Relaxed surfaces of Sc4Ag3Zn3 (P4/mmm)

Miller indices refer to the conventional cell with roughly a = 3.4 Å, c = 16.1 Å. A slab's termination, or an adsorbate's site, needn't be the most stable one. Unless it was free, the lattice is the bulk crystal's, which may come from another functional.

A (001) slab (3 Ag, 4 Sc and 3 Zn atoms), relaxed in r2SCAN with the first 4 atoms held:
10
Lattice="3.3806 0 0 0 3.3806 0 0 0 29.5112" pbc="T T F"
Zn 1.69 1.69 12.275
Sc 0 0 13.886
Zn 1.69 1.69 15.52
Sc 0 0 17.153
Ag 0 0 7.568
Ag 1.69 1.69 9.027
Sc 0 0 10.644
Zn 1.69 1.69 18.75
Sc 0 0 20.436
Ag 1.69 1.69 22.101

A (001) slab (6 Ag, 8 Sc and 6 Zn atoms), relaxed in r2SCAN:
20
Lattice="3.3806 0 0 0 6.7612 0 0 0 31.0397" pbc="T T F"
Ag 0 0 7.674
Ag 1.69 1.874 8.936
Ag 1.69 4.887 8.936
Sc 0 0 10.526
Sc 0 3.381 10.706
Zn 1.69 1.622 12.263
Zn 1.69 5.139 12.263
Sc 0 0 13.905
Sc 0 3.381 13.873
Zn 1.69 1.69 15.52
Zn 1.69 5.071 15.52
Sc 0 3.381 17.135
Sc 0 0 17.167
Zn 1.69 1.759 18.777
Zn 1.69 5.002 18.777
Sc 0 0 20.334
Sc 0 3.381 20.514
Ag 1.69 1.506 22.104
Ag 1.69 5.255 22.104
Ag 0 3.381 23.366

A (110) slab (15 Ag, 20 Sc and 15 Zn atoms), relaxed in r2SCAN:
50
Lattice="4.7809 0 0 0 16.1397 0 0 0 24.4618" pbc="T T F"
Sc 2.39 4.949 7.399
Ag 2.39 8.07 7.426
Sc 2.39 11.191 7.399
Sc 2.39 1.663 7.5
Zn 0 3.277 7.498
Ag 0 6.581 7.504
Ag 0 9.559 7.504
Zn 0 12.863 7.498
Sc 2.39 14.477 7.5
Zn 0 0 7.589
Zn 2.39 0 9.829
Zn 2.39 3.284 9.826
Sc 0 4.9 9.814
Ag 2.39 6.52 9.828
Ag 2.39 9.62 9.828
Sc 0 11.24 9.814
Zn 2.39 12.856 9.826
Sc 0 1.654 9.876
Ag 0 8.07 9.904
Sc 0 14.486 9.876
Zn 0 0 12.231
Sc 2.39 1.648 12.231
Zn 0 3.29 12.231
Sc 2.39 4.885 12.231
Ag 0 6.511 12.231
Ag 2.39 8.07 12.231
Ag 0 9.629 12.231
Sc 2.39 11.255 12.231
Zn 0 12.849 12.231
Sc 2.39 14.491 12.231
Zn 2.39 0 14.632
Sc 0 1.654 14.586
Zn 2.39 3.284 14.636
Sc 0 4.9 14.647
Ag 2.39 6.52 14.633
Ag 0 8.07 14.558
Ag 2.39 9.62 14.633
Sc 0 11.24 14.647
Zn 2.39 12.856 14.636
Sc 0 14.486 14.586
Zn 0 0 16.872
Sc 2.39 1.663 16.962
Zn 0 3.277 16.964
Ag 0 6.581 16.958
Ag 2.39 8.07 17.036
Ag 0 9.559 16.958
Zn 0 12.863 16.964
Sc 2.39 14.477 16.962
Sc 2.39 4.949 17.063
Sc 2.39 11.191 17.063

A (105) slab (15 Ag, 20 Sc and 15 Zn atoms), relaxed in r2SCAN:
50
Lattice="3.3806 0 0 0 23.371 0 0 0 24.362" pbc="T T F"
Ag 1.69 5.505 7.166
Ag 0 3.189 7.317
Ag 1.69 0.8 7.389
Sc 0 7.953 7.376
Sc 0 21.73 7.501
Zn 1.69 10.227 7.626
Sc 0 12.548 7.608
Sc 0 17.126 7.757
Zn 1.69 14.827 7.897
Zn 1.69 19.481 7.857
Sc 0 5.385 9.476
Ag 0 0.687 9.619
Ag 1.69 2.996 9.578
Zn 1.69 7.747 9.691
Sc 0 10.074 9.889
Zn 1.69 12.408 9.931
Ag 1.69 21.735 9.866
Zn 1.69 17.022 10.046
Sc 0 19.38 10.115
Sc 0 14.715 10.175
Zn 1.69 5.216 11.842
Ag 1.69 0.517 11.882
Sc 0 2.883 11.917
Sc 0 7.569 12.046
Zn 1.69 9.923 12.181
Ag 0 21.609 12.181
Sc 0 12.278 12.316
Sc 0 16.964 12.445
Zn 1.69 14.63 12.521
Ag 1.69 19.33 12.48
Sc 0 0.467 14.247
Sc 0 5.132 14.187
Zn 1.69 2.824 14.316
Zn 1.69 7.439 14.431
Sc 0 9.773 14.473
Ag 1.69 21.483 14.497
Zn 1.69 12.1 14.671
Ag 0 19.16 14.743
Ag 1.69 16.85 14.784
Sc 0 14.461 14.886
Zn 1.69 0.366 16.505
Zn 1.69 5.019 16.465
Sc 0 2.721 16.605
Zn 1.69 9.619 16.736
Sc 0 7.298 16.754
Sc 0 21.488 16.861
Sc 0 11.893 16.986
Ag 0 16.658 17.045
Ag 1.69 19.046 16.973
Ag 1.69 14.341 17.196
